Relaxed crystal structures

Co3NiAlGe3 (R3), relaxed in r2SCAN:
{"group": "R3", "cell": {"a": 6.422, "c": 8.037}, "sites": [["Co", "9b", 0.0154, 0.2619, 0], ["Ni", "3a", 0, 0, 0.53], ["Al", "3a", 0, 0, 0.2245], ["Ge", "9b", 0.0952, 0.709, 0.4383]]}

DyCo2Ge2 (I4/mmm), relaxed in r2SCAN:
{"group": "I4/mmm", "cell": {"a": 3.996, "c": 9.828}, "sites": [["Dy", "2a", 0, 0, 0], ["Co", "4d", 0, 0.5, 0.25], ["Ge", "4e", 0, 0, 0.3698]]}

DyCo2Ge2 (I4/mmm), relaxed in PBEsol:
{"group": "I4/mmm", "cell": {"a": 3.896, "c": 10.002}, "sites": [["Dy", "2a", 0, 0, 0], ["Co", "4d", 0, 0.5, 0.25], ["Ge", "4e", 0, 0, 0.3726]]}
